Relaxed point defects in CdIn2GeAs4 (I-42m)

Each is one defect in a periodic cell, named by the atoms that it adds and removes. Nearby atoms may have rearranged, and its site needn't be the most stable one. Unless it was free, the lattice is the bulk crystal's, which may come from another functional.

One interstitial As atom (As25Cd6Ge6In12, charge -2, atomic moments summing to 0.5 μB), loosely relaxed in r2SCAN+rVV10:
49
Lattice="3.0118 -9.0354 -5.845 3.0118 9.0354 -5.845 9.0354 -3.0118 5.845" pbc="T T T"
In 6.111 -3.147 -8.655
In 9.021 0.013 -8.749
In 6.053 2.953 -8.711
As 10.749 -1.382 -7.364
As 7.485 -4.72 -7.152
As 4.681 -1.469 -7.214
As 7.427 1.36 -7.156
As 4.623 4.593 -7.237
Cd 9.495 -3.324 -6.22
Cd 3.045 -3.033 -5.855
Ge 6.026 6.027 -5.811
Ge 6.034 -6.047 -5.739
Ge 6.01 -0.072 -5.739
Cd 8.882 2.942 -5.606
As 7.505 -1.628 -4.587
As 4.449 1.39 -4.59
As 13.52 -1.445 -4.483
As 7.489 -7.41 -4.364
As 4.612 -4.619 -4.381
As 10.627 1.296 -4.429
As 4.586 7.4 -4.4
As 7.332 4.633 -4.317
As 11.776 -5.861 -4.134
As 9.653 -3.472 -3.625
In 12.248 -3.32 -3.196
In 8.997 -0.174 -2.96
In 5.867 2.851 -2.981
In 3.04 -0.031 -2.885
In 9.082 -5.933 -2.836
In 6.127 -3.071 -2.836
As 7.616 1.561 -1.558
As 10.46 -1.793 -1.474
As 10.467 4.357 -1.546
As 10.482 -7.651 -1.375
As 4.485 -1.615 -1.36
As 1.65 1.471 -1.241
As 7.489 -4.555 -1.131
Ge 8.306 3.714 -0.573
Cd 11.925 -0.008 -0.155
Ge 9.067 -9.062 0.006
Ge 8.998 -3.036 0.046
Cd 6.039 0.106 -0.032
Cd 11.982 5.878 -0.021
As 7.701 -1.467 1.349
As 10.481 -4.442 1.398
As 10.56 1.493 1.507
In 9.082 -6.097 2.84
In 6.184 -2.976 2.793
In 9.189 -0.082 3.053

One interstitial In atom (As24Cd6Ge6In13, charge +3), relaxed in r2SCAN+rVV10:
49
Lattice="3.0118 -9.0354 -5.845 3.0118 9.0354 -5.845 9.0354 -3.0118 5.845" pbc="T T T"
In 6.19 -2.961 -8.648
As 7.401 1.419 -7.253
As 4.61 4.648 -7.253
As 7.509 -4.647 -7.19
As 4.588 -1.453 -7.233
As 10.581 -1.329 -7.23
Cd 9.029 -2.939 -5.858
Ge 5.993 0.007 -5.887
Cd 3.102 3.023 -5.883
Cd 9.018 2.961 -5.886
Cd 3.017 -8.987 -5.84
Ge 6.069 -6.033 -5.802
Cd 3.056 -3.071 -5.821
Ge 6.013 6.026 -5.822
As 7.345 -1.441 -4.499
As 13.508 -1.338 -4.482
As 4.541 1.34 -4.476
As 10.664 1.459 -4.483
As 7.444 4.575 -4.494
As 4.601 7.459 -4.479
As 7.476 -7.432 -4.422
As 4.649 -4.627 -4.449
As 10.582 -4.51 -4.44
In 9.023 -0.015 -3.169
In 5.887 3.032 -3.062
In 12.224 -3.038 -3.037
In 5.986 -8.991 -2.947
In 3.027 -5.978 -2.909
In 9.063 -6.008 -2.924
In 6.027 -3.042 -2.903
In 3.001 -0.064 -2.897
In 12.022 3.027 -2.896
In 8.843 5.995 -2.821
As 10.409 -1.705 -1.477
As 7.657 1.684 -1.461
As 10.432 -7.58 -1.359
As 7.593 -4.488 -1.407
As 4.432 -1.645 -1.393
As 10.475 4.521 -1.413
As 1.684 1.566 -1.349
Ge 9.035 -9.01 0.001
Ge 9.049 -3.195 0.016
Cd 5.925 -0.017 -0.004
In 9.045 -0.006 -0.003
Ge 9.026 3.201 0.007
As 10.498 -4.515 1.407
As 7.668 -1.706 1.471
As 10.416 1.712 1.462
In 9.052 -0.012 3.16

Cd in place of one As atom (As23Cd7Ge6In12, charge +1), relaxed in r2SCAN+rVV10:
48
Lattice="3.0118 -9.0354 -5.845 3.0118 9.0354 -5.845 9.0354 -3.0118 5.845" pbc="T T T"
In 5.99 -2.962 -8.748
As 7.454 -4.57 -7.298
As 10.502 -1.4 -7.305
As 4.626 4.473 -7.286
As 4.626 -1.376 -7.179
Cd 7.416 1.423 -7.209
Ge 6.036 -5.994 -5.961
Ge 5.975 5.966 -5.887
Cd 8.983 -3.002 -5.815
Cd 15.005 -3.035 -5.842
Cd 3.026 2.978 -5.783
Ge 5.99 0.006 -5.649
As 7.548 -7.368 -4.653
As 4.667 -4.502 -4.625
As 10.663 -4.557 -4.48
As 13.401 -1.429 -4.473
As 10.569 1.263 -4.474
As 7.338 4.499 -4.5
As 4.599 7.424 -4.48
As 7.379 -1.509 -4.355
As 4.469 1.327 -4.32
In 6.148 -8.938 -3.183
In 3.054 -5.903 -3.218
In 9.071 -6.012 -2.998
In 11.984 2.901 -2.95
In 8.944 5.956 -2.963
In 5.982 -3.085 -2.855
In 12.049 -3.013 -2.859
In 8.988 -0.111 -2.872
In 5.955 2.92 -2.896
In 2.878 -0.066 -2.836
As 10.42 -7.641 -1.454
As 7.681 -4.446 -1.42
As 4.376 -1.652 -1.386
As 1.515 1.605 -1.372
As 7.642 1.587 -1.407
As 10.434 4.401 -1.43
As 10.459 -1.612 -1.322
Ge 8.998 -9.073 -0.1
Cd 11.959 -5.983 -0.102
Cd 6.071 -0.085 -0.101
Ge 9.031 -3.031 0.037
Ge 9.035 3.016 -0.001
Cd 6.253 -5.864 0.182
As 10.395 -4.499 1.413
As 7.573 -1.644 1.399
As 10.461 1.613 1.382
In 9.02 -0.009 2.873

Cd in place of one As atom (As23Cd7Ge6In12, charge +3), relaxed in r2SCAN+rVV10:
48
Lattice="3.0118 -9.0354 -5.845 3.0118 9.0354 -5.845 9.0354 -3.0118 5.845" pbc="T T T"
In 6.025 -3.017 -8.762
As 7.465 -4.594 -7.274
As 10.566 -1.45 -7.237
As 4.602 -1.432 -7.219
Cd 7.41 1.392 -7.167
As 4.608 4.559 -7.241
Ge 6.05 -6.017 -5.921
Cd 9.005 -3.048 -5.821
Cd 3 3.017 -5.812
Ge 5.83 -0.173 -5.594
As 7.528 -7.355 -4.539
As 4.691 -4.553 -4.532
As 10.67 -4.571 -4.46
As 13.444 -1.456 -4.482
As 10.592 1.335 -4.479
As 7.392 4.556 -4.498
As 4.603 7.437 -4.474
As 7.457 -1.444 -4.394
As 4.545 1.42 -4.375
In 6.249 -9.092 -3.156
In 2.938 -5.843 -3.166
In 9.015 5.975 -2.95
In 9.106 -5.996 -2.943
In 5.982 -3.005 -2.863
In 12.027 -2.997 -2.871
In 2.911 -0.042 -2.883
In 9.019 -0.005 -2.858
In 6.039 2.974 -2.885
In 12.007 2.969 -2.948
As 7.701 -4.369 -1.462
As 10.426 -7.654 -1.423
As 4.411 -1.563 -1.378
As 10.464 -1.578 -1.351
As 1.565 1.616 -1.393
As 7.645 1.618 -1.363
As 10.461 4.42 -1.399
Ge 9.013 -9.058 -0.051
Cd 11.964 -6.061 -0.004
Ge 3.016 -3.025 -0.038
Ge 9.044 -2.979 0.029
Cd 6.079 -0.023 -0.029
Ge 9.062 3.031 0.023
Cd 6.273 -5.809 0.137
As 10.422 -4.456 1.38
As 7.598 -1.606 1.406
As 10.46 1.605 1.397
In 9.03 0.003 2.9
Cd 9.038 -3.021 5.822

Cd in place of one As atom (As23Cd7Ge6In12, charge -1, atomic moments summing to 1 μB), relaxed in r2SCAN+rVV10:
48
Lattice="3.0118 -9.0354 -5.845 3.0118 9.0354 -5.845 9.0354 -3.0118 5.845" pbc="T T T"
Cd 5.997 -0.013 -11.595
In 6.015 -2.926 -8.751
As 7.451 -4.581 -7.295
As 10.591 -1.437 -7.302
As 4.612 4.585 -7.271
As 4.557 -1.431 -7.174
Cd 7.426 1.419 -7.164
Ge 6.042 -5.988 -5.905
Ge 12.018 -0.058 -5.891
Cd 8.993 -2.981 -5.847
Cd 3.068 3.009 -5.814
Ge 5.984 5.991 -5.826
Ge 5.965 -0.02 -5.718
As 7.544 -7.392 -4.608
As 4.638 -4.517 -4.579
As 10.672 -4.546 -4.48
As 10.603 1.348 -4.479
As 7.424 4.529 -4.491
As 7.375 -1.494 -4.372
As 13.476 -1.357 -4.426
As 4.67 7.481 -4.409
As 4.491 1.333 -4.336
In 6.131 -8.876 -2.993
In 9.073 -5.999 -2.995
In 3.122 -5.931 -3.012
In 6.004 -3.086 -2.861
In 12.098 -2.98 -2.894
In 9.019 -0.061 -2.93
In 5.994 2.958 -2.931
In 11.988 2.957 -2.924
In 9.004 5.971 -2.948
In 2.909 -0.047 -2.821
As 10.4 -7.656 -1.449
As 7.706 -4.429 -1.397
As 4.401 -1.648 -1.368
As 10.491 -1.569 -1.368
As 7.657 1.597 -1.418
As 10.465 4.436 -1.382
As 1.529 1.606 -1.342
Cd 11.932 -6.032 -0.077
Cd 6.079 -0.057 -0.087
Cd 6.161 -5.956 0.004
Ge 9.077 -2.996 0.009
Ge 9.047 3.026 0
As 10.414 -4.469 1.416
As 7.616 -1.622 1.39
As 10.482 1.623 1.387
In 9.046 0.007 2.897

Cd in place of one As atom (As23Cd7Ge6In12, charge -3), relaxed in r2SCAN+rVV10:
48
Lattice="3.0118 -9.0354 -5.845 3.0118 9.0354 -5.845 9.0354 -3.0118 5.845" pbc="T T T"
Cd 6.022 0.032 -11.429
In 6.032 -2.862 -8.717
Cd 6.796 0.816 -7.895
As 10.659 -1.512 -7.355
As 7.456 -4.593 -7.308
As 4.504 4.712 -7.288
As 4.465 -1.515 -7.078
Cd 8.639 2.565 -6.523
Ge 6.044 -6.002 -5.888
Cd 9.017 -2.977 -5.891
Ge 11.962 -0.094 -5.842
Cd 3.094 3.003 -5.845
Ge 5.973 -0.079 -5.687
Ge 5.939 5.966 -5.735
As 10.425 1.485 -4.675
As 7.542 4.355 -4.68
As 7.599 -7.37 -4.613
As 4.667 -4.48 -4.58
As 10.721 -4.494 -4.458
As 7.444 -1.491 -4.343
As 13.562 -1.204 -4.317
As 4.529 1.347 -4.325
As 4.769 7.609 -4.246
In 9.072 -5.904 -2.987
In 9.094 0.025 -2.961
In 6.074 3.003 -2.961
In 11.839 2.992 -2.986
In 9.005 5.855 -3.022
In 12.2 -2.933 -2.872
In 6.303 -8.702 -2.753
In 3.219 -5.74 -2.778
In 6.071 -3.088 -2.838
In 2.931 -0.059 -2.83
As 10.313 -7.705 -1.494
As 4.379 -1.697 -1.368
As 10.482 -1.578 -1.391
As 7.663 1.588 -1.387
As 7.585 -4.562 -1.289
As 1.529 1.586 -1.33
As 10.474 4.487 -1.298
Cd 11.81 -6.143 -0.058
Cd 6.057 -0.098 -0.1
Ge 9.039 -3.028 -0.034
Ge 9.057 3.027 0.031
As 10.387 -4.464 1.417
As 7.623 -1.642 1.385
As 10.512 1.629 1.416
In 9.045 0.003 2.909

Cd in place of one As atom (As23Cd7Ge6In12, charge +2, atomic moments summing to 0.6 μB), relaxed in r2SCAN+rVV10:
48
Lattice="3.0118 -9.0354 -5.845 3.0118 9.0354 -5.845 9.0354 -3.0118 5.845" pbc="T T T"
In 5.999 -2.995 -8.764
As 7.451 -4.588 -7.294
As 10.531 -1.432 -7.277
As 4.604 4.507 -7.264
As 4.599 -1.42 -7.206
Cd 7.41 1.401 -7.2
Ge 6.033 -6.011 -5.949
Ge 5.992 5.979 -5.888
Cd 8.983 -3.028 -5.826
Cd 3.003 2.987 -5.793
Ge 5.906 -0.084 -5.651
As 7.53 -7.365 -4.603
As 4.671 -4.533 -4.583
As 10.658 -4.567 -4.48
As 13.416 -1.449 -4.484
As 10.567 1.291 -4.483
As 7.354 4.517 -4.503
As 4.593 7.428 -4.484
As 7.409 -1.484 -4.381
As 4.496 1.363 -4.35
In 6.194 -9.022 -3.173
In 2.983 -5.872 -3.195
In 9.081 -6.005 -2.98
In 11.984 2.923 -2.954
In 8.971 5.957 -2.965
In 5.974 -3.047 -2.866
In 12.031 -3.013 -2.872
In 2.887 -0.067 -2.866
In 8.995 -0.071 -2.869
In 5.987 2.933 -2.894
As 10.413 -7.652 -1.448
As 7.681 -4.412 -1.449
As 4.384 -1.616 -1.384
As 1.533 1.605 -1.395
As 7.636 1.592 -1.388
As 10.44 4.404 -1.421
As 10.455 -1.605 -1.341
Ge 8.998 -9.068 -0.081
Cd 11.952 -6.031 -0.058
Cd 6.066 -0.063 -0.067
Ge 9.03 -3.016 0.026
Ge 9.04 3.018 0.004
Cd 12.014 6.003 -0.021
Cd 6.254 -5.842 0.15
As 10.397 -4.488 1.393
As 7.579 -1.635 1.396
As 10.449 1.604 1.385
In 9.014 -0.009 2.878

Cd in place of one As atom (As23Cd7Ge6In12, charge -2, atomic moments summing to 0.5 μB), relaxed in r2SCAN+rVV10:
48
Lattice="3.0118 -9.0354 -5.845 3.0118 9.0354 -5.845 9.0354 -3.0118 5.845" pbc="T T T"
Cd 5.975 0.01 -11.573
In 6.022 -2.893 -8.745
As 10.614 -1.478 -7.367
As 7.449 -4.575 -7.304
As 4.66 4.581 -7.257
As 4.539 -1.431 -7.161
Cd 7.401 1.383 -7.156
Ge 6.032 -5.973 -5.904
Cd 9.001 -2.958 -5.876
Ge 11.961 -0.064 -5.917
Cd 3.085 3.025 -5.824
Ge 5.965 6.018 -5.788
Ge 5.961 -0.028 -5.703
As 7.542 -7.379 -4.617
As 4.599 -4.532 -4.574
As 10.679 -4.526 -4.485
As 13.44 -1.314 -4.465
As 10.599 1.376 -4.468
As 7.454 4.526 -4.519
As 7.366 -1.513 -4.357
As 4.67 7.558 -4.371
As 4.492 1.339 -4.325
In 3.133 -6.034 -2.996
In 9.074 -5.982 -3.011
In 9.044 5.933 -2.958
In 6.159 -8.822 -2.927
In 5.99 -3.116 -2.86
In 12.126 -2.955 -2.907
In 9.02 -0.054 -2.94
In 12.012 2.923 -2.884
In 6.017 2.976 -2.942
In 2.909 -0.055 -2.82
As 10.374 -7.659 -1.464
As 7.702 -4.443 -1.387
As 4.4 -1.653 -1.361
As 10.502 -1.559 -1.374
As 7.658 1.597 -1.41
As 10.486 4.424 -1.363
As 1.526 1.605 -1.341
Cd 6.138 -6.026 -0.059
Cd 11.909 -6.046 -0.084
Cd 6.068 -0.057 -0.089
Ge 9.087 -2.997 -0.001
Ge 9.053 3.029 0.008
As 10.405 -4.48 1.424
As 7.625 -1.62 1.378
As 10.492 1.631 1.399
In 9.043 0.009 2.899

Cd in place of one Ge atom (As24Cd7Ge5In12, charge -2), relaxed in r2SCAN+rVV10:
48
Lattice="3.0118 -9.0354 -5.845 3.0118 9.0354 -5.845 9.0354 -3.0118 5.845" pbc="T T T"
In 5.937 -3.032 -8.812
As 4.529 -1.478 -7.349
As 10.603 -1.414 -7.263
As 7.519 1.493 -7.34
As 7.397 -4.543 -7.228
As 4.633 4.596 -7.247
Ge 6.011 -5.982 -5.845
Cd 9.005 -2.987 -5.822
Cd 15.01 -3.029 -5.763
Cd 6.032 -0.007 -5.841
Ge 12.021 -0.017 -5.843
Cd 3.079 3.006 -5.804
Cd 9.024 2.983 -5.848
As 7.485 -7.431 -4.546
As 10.591 -4.633 -4.53
As 4.621 -4.522 -4.49
As 13.427 -1.393 -4.415
As 10.617 1.386 -4.431
As 7.423 4.586 -4.447
As 4.618 7.425 -4.431
As 7.525 -1.488 -4.34
As 4.543 1.475 -4.339
In 6.049 -8.959 -2.969
In 3.088 -5.989 -2.963
In 12.007 -3.086 -2.962
In 9.022 -6.022 -2.941
In 6.107 -3.043 -2.874
In 9.094 -0.103 -2.872
In 2.988 0.073 -2.863
In 5.946 3.039 -2.882
In 12.052 2.991 -2.916
In 9.02 6.011 -2.923
As 7.651 1.602 -1.467
As 10.412 -7.64 -1.404
As 4.429 -1.613 -1.412
As 10.451 4.416 -1.384
As 7.663 -4.471 -1.315
As 10.541 -1.632 -1.333
As 1.527 1.604 -1.314
Cd 12.017 -6.005 -0.092
Cd 6.072 -0.01 -0.088
Ge 3.018 -3.004 0.006
Ge 9.086 -3.023 0.032
Ge 9.015 2.984 -0.015
As 10.425 1.545 1.327
As 10.483 -4.435 1.434
As 7.62 -1.612 1.384
In 9.026 -0.006 2.929

Cd in place of one Ge atom (As24Cd7Ge5In12, charge -1, atomic moments summing to 0.6 μB), relaxed in r2SCAN+rVV10:
48
Lattice="3.0118 -9.0354 -5.845 3.0118 9.0354 -5.845 9.0354 -3.0118 5.845" pbc="T T T"
In 5.944 -3.026 -8.826
As 4.508 -1.498 -7.344
As 10.597 -1.413 -7.266
As 7.531 1.497 -7.332
As 7.393 -4.539 -7.233
As 4.634 4.585 -7.24
Ge 6.015 -5.986 -5.853
Cd 6.025 -0.01 -5.89
Ge 12.024 -0.018 -5.857
Cd 8.991 -2.968 -5.839
Cd 15.013 -3.023 -5.763
Cd 3.091 2.991 -5.811
Cd 9.032 2.993 -5.848
Ge 6.023 6.026 -5.833
As 7.486 -7.43 -4.549
As 10.586 -4.626 -4.532
As 4.619 -4.531 -4.492
As 13.428 -1.389 -4.415
As 10.63 1.392 -4.439
As 7.428 4.587 -4.448
As 4.616 7.432 -4.432
As 7.503 -1.472 -4.304
As 4.561 1.45 -4.303
In 6.052 -8.957 -2.979
In 3.088 -5.992 -2.967
In 12.008 -3.08 -2.977
In 9.023 -6.025 -2.949
In 6.079 -3.055 -2.862
In 9.107 -0.069 -2.875
In 12.052 2.99 -2.913
In 5.973 3.05 -2.875
In 9.02 6.01 -2.925
In 2.976 0.048 -2.848
As 10.414 -7.64 -1.408
As 4.425 -1.615 -1.392
As 7.648 1.598 -1.448
As 10.458 4.426 -1.385
As 7.67 -4.471 -1.322
As 10.544 -1.635 -1.335
As 1.525 1.607 -1.317
Cd 12.002 -6.016 -0.077
Cd 6.072 -0.016 -0.074
Ge 9.081 -3.019 0.031
Ge 9.026 2.994 -0.029
As 10.428 1.544 1.331
As 10.478 -4.44 1.434
As 7.618 -1.612 1.388
In 9.026 -0.009 2.924

Cd in place of one In atom (As24Cd7Ge6In11, charge -1), relaxed in r2SCAN+rVV10:
48
Lattice="3.0118 -9.0354 -5.845 3.0118 9.0354 -5.845 9.0354 -3.0118 5.845" pbc="T T T"
In 6.023 -2.998 -8.772
In 9.014 0.019 -8.735
As 7.456 -4.607 -7.262
As 10.626 -1.419 -7.255
As 4.609 -1.409 -7.236
As 7.42 1.416 -7.237
As 4.629 4.612 -7.245
Cd 9.039 -3.013 -5.851
Cd 3.033 3.035 -5.864
Cd 9.026 2.975 -5.859
Ge 6.03 -5.992 -5.844
Cd 3.038 -3.027 -5.839
Cd 15.027 -2.995 -5.846
Ge 6.057 -0.005 -5.841
Ge 12.044 -0.028 -5.835
Ge 5.99 6.035 -5.841
As 7.429 -7.444 -4.462
As 4.612 -4.626 -4.455
As 13.462 -1.403 -4.453
As 4.615 1.406 -4.467
As 10.646 1.416 -4.453
As 7.438 4.611 -4.481
As 4.601 7.468 -4.454
As 10.624 -4.617 -4.446
As 7.449 -1.43 -4.437
Cd 3.011 -6.025 -2.927
In 9.023 -6.038 -2.918
In 6.012 -3.035 -2.933
In 12.063 -3 -2.942
In 3.015 0 -2.926
In 9.052 -0.003 -2.922
In 6.035 3.009 -2.939
In 12.06 2.998 -2.891
In 9.024 6.018 -2.933
As 10.443 -7.624 -1.38
As 7.616 -4.434 -1.386
As 4.424 -1.607 -1.395
As 10.464 -1.602 -1.386
As 1.606 1.597 -1.39
As 7.622 1.59 -1.396
As 10.439 4.426 -1.401
Ge 9.041 -3.016 0.006
Cd 6.013 -0.004 -0.007
Ge 9.032 3.014 0.008
As 10.452 -4.44 1.39
As 7.622 -1.596 1.389
As 10.448 1.592 1.391
In 9.033 0.001 2.939

Ge in place of one In atom (As24Cd6Ge7In11, charge -1), relaxed in r2SCAN+rVV10:
48
Lattice="3.0118 -9.0354 -5.845 3.0118 9.0354 -5.845 9.0354 -3.0118 5.845" pbc="T T T"
In 6.012 -3.005 -8.767
In 8.98 0.018 -8.771
As 7.45 -4.615 -7.283
As 10.605 -1.42 -7.286
As 4.639 4.591 -7.284
As 4.613 -1.425 -7.216
As 7.369 1.41 -7.249
Ge 6.034 -6.001 -5.863
Cd 9.038 -3.019 -5.869
Ge 12.023 -0.011 -5.854
Cd 3.047 3.009 -5.874
Cd 9.025 2.96 -5.885
Cd 3.01 -3.029 -5.838
Cd 15.016 -2.941 -5.805
Ge 6.062 -0.036 -5.801
Ge 5.999 6.032 -5.843
As 7.421 -7.439 -4.464
As 10.641 -4.597 -4.458
As 4.621 1.406 -4.453
As 7.445 4.598 -4.498
As 4.557 7.465 -4.465
As 4.581 -4.649 -4.445
As 7.461 -1.48 -4.407
As 13.504 -1.294 -4.367
As 10.635 1.421 -4.45
Ge 3.053 -5.998 -2.89
In 9.039 -6.023 -2.937
In 6.018 -3.063 -2.902
In 12.098 -3.002 -2.926
In 3.017 0.001 -2.921
In 9.05 -0.017 -2.924
In 6.046 3.01 -2.943
In 12.044 3.013 -2.905
In 9.023 6.014 -2.935
As 10.439 -7.627 -1.397
As 7.633 -4.454 -1.37
As 4.425 -1.609 -1.394
As 10.475 -1.612 -1.389
As 1.596 1.596 -1.397
As 7.626 1.588 -1.401
As 10.447 4.455 -1.373
Ge 9.046 -3.011 0.006
Cd 6.015 0 -0.004
Ge 9.038 3.021 0.001
As 10.455 -4.436 1.397
As 7.619 -1.597 1.387
As 10.46 1.59 1.368
In 9.039 0.009 2.92

In in place of one As atom (As23Cd6Ge6In13, charge -2), loosely relaxed in r2SCAN+rVV10:
48
Lattice="3.0118 -9.0354 -5.845 3.0118 9.0354 -5.845 9.0354 -3.0118 5.845" pbc="T T T"
Cd 6.006 -0.007 -11.607
In 6.029 -2.956 -8.765
As 7.433 -4.607 -7.262
As 10.641 -1.466 -7.302
As 4.579 4.652 -7.278
As 4.569 -1.436 -7.205
In 7.477 1.474 -7.219
Cd 9.024 -2.996 -5.864
Ge 11.995 -0.041 -5.879
Ge 6.021 -6.007 -5.847
Ge 6.012 -0.023 -5.777
Cd 3.078 3.025 -5.846
Ge 5.998 5.985 -5.835
As 7.489 -7.449 -4.541
As 4.585 -4.56 -4.524
As 10.648 -4.584 -4.457
As 13.458 -1.353 -4.473
As 10.636 1.405 -4.451
As 4.657 7.446 -4.456
As 7.394 -1.497 -4.397
As 4.542 1.353 -4.388
As 7.449 4.588 -4.444
In 9.021 -6.02 -2.964
In 9.035 -0.036 -2.961
In 6.062 -9.013 -2.937
In 3.006 -5.973 -2.941
In 6.008 -3.092 -2.879
In 12.109 -2.985 -2.928
In 2.956 -0.023 -2.859
In 6.006 2.986 -2.937
In 12.002 3.018 -2.909
In 9.051 5.997 -2.931
As 10.398 -7.644 -1.428
As 7.675 -4.43 -1.359
As 4.418 -1.638 -1.379
As 10.506 -1.559 -1.402
As 1.55 1.598 -1.354
As 7.653 1.593 -1.426
As 10.453 4.439 -1.363
Cd 11.979 -6.034 -0.069
Cd 6.057 -0.023 -0.068
Cd 6.089 -5.981 0.024
Ge 9.092 -2.98 -0.02
Ge 9.038 3.014 0.006
As 10.435 -4.442 1.396
As 7.633 -1.606 1.372
As 10.472 1.602 1.389
In 9.033 0.006 2.918

In in place of one As atom (As23Cd6Ge6In13, charge -1, atomic moments summing to 0.5 μB), relaxed in r2SCAN+rVV10:
48
Lattice="3.0118 -9.0354 -5.845 3.0118 9.0354 -5.845 9.0354 -3.0118 5.845" pbc="T T T"
Cd 5.991 0.008 -11.61
In 6.027 -2.963 -8.759
As 7.436 -4.604 -7.263
As 10.665 -1.503 -7.289
As 4.567 4.649 -7.258
As 4.584 -1.419 -7.213
In 7.451 1.434 -7.235
Ge 6.022 -6.009 -5.861
Cd 9.007 -2.997 -5.853
Ge 12.014 -0.043 -5.897
Cd 3.061 3.016 -5.83
Ge 5.972 6.03 -5.842
Ge 5.99 -0.028 -5.741
As 7.507 -7.433 -4.561
As 4.592 -4.553 -4.544
As 10.656 -4.576 -4.472
As 10.607 1.363 -4.476
As 7.394 4.582 -4.47
As 7.387 -1.499 -4.387
As 13.45 -1.341 -4.448
As 4.527 1.353 -4.374
As 4.65 7.486 -4.413
In 9.05 -6.02 -2.984
In 6.164 -8.999 -2.921
In 3.021 -5.932 -2.947
In 5.993 -3.094 -2.882
In 12.093 -2.99 -2.924
In 9.023 -0.06 -2.94
In 2.942 -0.03 -2.851
In 5.995 2.972 -2.922
In 11.994 2.994 -2.933
As 10.412 -7.64 -1.434
As 7.692 -4.423 -1.396
As 4.414 -1.631 -1.382
As 10.497 -1.577 -1.387
As 1.547 1.596 -1.353
As 7.66 1.596 -1.428
As 10.467 4.425 -1.371
Cd 11.979 -6.018 -0.071
Cd 6.065 -0.026 -0.08
Ge 9.08 -2.986 -0.003
Ge 9.044 3.014 0.003
Cd 6.139 -5.924 0.053
As 10.432 -4.449 1.397
As 7.627 -1.605 1.372
As 10.471 1.605 1.392
In 6.05 -3.072 2.891
In 9.04 0.002 2.916

In in place of one Cd atom (As24Cd5Ge6In13, charge +1), relaxed in r2SCAN+rVV10:
48
Lattice="3.0118 -9.0354 -5.845 3.0118 9.0354 -5.845 9.0354 -3.0118 5.845" pbc="T T T"
In 5.995 -3.022 -8.748
As 7.419 -4.628 -7.239
As 4.607 -1.418 -7.224
As 10.618 -1.431 -7.241
As 7.435 1.415 -7.216
As 4.605 4.598 -7.237
Cd 9.011 -3.023 -5.85
Ge 6.016 -6.028 -5.815
Ge 6.019 -0.001 -5.825
Cd 3.012 2.999 -5.847
As 7.447 -7.448 -4.462
As 4.603 -4.604 -4.453
As 10.622 -4.606 -4.46
As 7.437 -1.421 -4.454
As 10.641 1.397 -4.461
As 7.425 4.614 -4.456
As 13.465 -1.426 -4.441
As 4.606 1.419 -4.448
As 4.604 7.442 -4.439
In 6.03 -9.005 -2.901
In 3.038 -6.018 -2.906
In 9.028 -6.022 -2.921
In 6.029 -3.015 -2.915
In 12.034 -3.044 -2.903
In 3.02 -0.031 -2.94
In 9.037 -0.008 -2.927
In 6.023 3.01 -2.913
As 10.448 -7.622 -1.397
As 7.618 -4.433 -1.39
As 4.437 -1.592 -1.393
As 10.457 -1.595 -1.398
As 1.592 1.586 -1.41
As 7.648 1.615 -1.403
As 10.453 4.425 -1.417
Ge 9.033 -9.042 -0.021
Cd 6.026 -6.022 0.004
Cd 12.043 -6.032 -0.007
Ge 3.016 -3.007 -0.019
Ge 9.04 -3.012 -0.01
Cd 6.038 0.016 -0.023
Ge 9.04 3.016 0.03
In 12.042 6.016 -0.007
As 10.45 -4.432 1.373
As 7.623 -1.594 1.364
As 10.458 1.584 1.39
In 9.062 -6.041 2.902
In 6.016 -2.983 2.894
In 9.007 0.003 2.912

In in place of one Cd atom (As24Cd5Ge6In13, charge -1), relaxed in r2SCAN+rVV10:
48
Lattice="3.0118 -9.0354 -5.845 3.0118 9.0354 -5.845 9.0354 -3.0118 5.845" pbc="T T T"
In 6.058 0.023 -11.613
In 9.01 -0.002 -8.769
In 6.023 2.976 -8.78
In 6.006 -3.017 -8.747
As 10.643 -1.397 -7.259
As 4.626 4.607 -7.266
As 7.437 -4.613 -7.228
As 4.621 -1.412 -7.202
As 7.447 1.423 -7.219
Cd 9.052 -2.991 -5.863
Ge 6.018 -6.03 -5.825
Ge 6.045 0.021 -5.817
Ge 12.012 0.039 -5.819
Cd 3.036 3.033 -5.846
Ge 6.064 5.991 -5.835
As 7.437 -7.476 -4.467
As 4.577 -4.614 -4.466
As 10.616 -4.592 -4.453
As 7.45 -1.43 -4.456
As 13.44 -1.442 -4.467
As 4.6 7.406 -4.464
As 4.593 1.421 -4.446
As 10.565 1.455 -4.443
As 7.467 4.55 -4.443
In 3.008 -0.049 -2.955
In 9.027 -6.04 -2.945
In 6.014 -3.023 -2.941
In 12.049 -3.038 -2.896
In 9.024 0.002 -2.911
In 6.025 2.999 -2.902
In 12.041 3.004 -2.933
As 10.436 -7.623 -1.403
As 7.62 -4.433 -1.422
As 4.431 -1.61 -1.411
As 10.466 -1.585 -1.39
As 1.587 1.582 -1.436
As 7.646 1.62 -1.366
As 10.485 4.463 -1.376
Cd 6.037 -6.002 0.003
Cd 12.044 -6.036 -0.02
Ge 9.038 -3.008 -0.014
Cd 6.022 0.009 -0.029
Ge 9.065 3.04 0.043
As 10.44 -4.456 1.356
As 7.594 -1.601 1.353
As 10.459 1.574 1.404
In 6.019 -3.01 2.901
In 8.985 -0.008 2.901
